Relaxed structures: bilayer LiSbO2

The layers stand free in vacuum.

One layer alone (4 Li, 8 O and 4 Sb atoms), relaxed in r2SCAN+rVV10:
16
Lattice="4.856 0.0019 0 0.0001 5.5263 0 0 0 29.16" pbc="T T F"
Sb 3.651 0.067 16.319
Sb 1.223 2.453 16.318
O 1.73 0.541 16.669
O 4.158 1.979 16.668
O 1.607 3.104 18.05
O 4.035 4.942 18.05
Li 3.54 3.093 18.347
Li 1.112 4.953 18.348
Li 1.113 2.189 19.649
Li 3.541 0.33 19.65
O 1.607 0.341 19.947
O 4.035 2.179 19.947
O 1.73 3.303 21.328
O 4.158 4.743 21.327
Sb 3.651 2.83 21.678
Sb 1.222 5.215 21.678
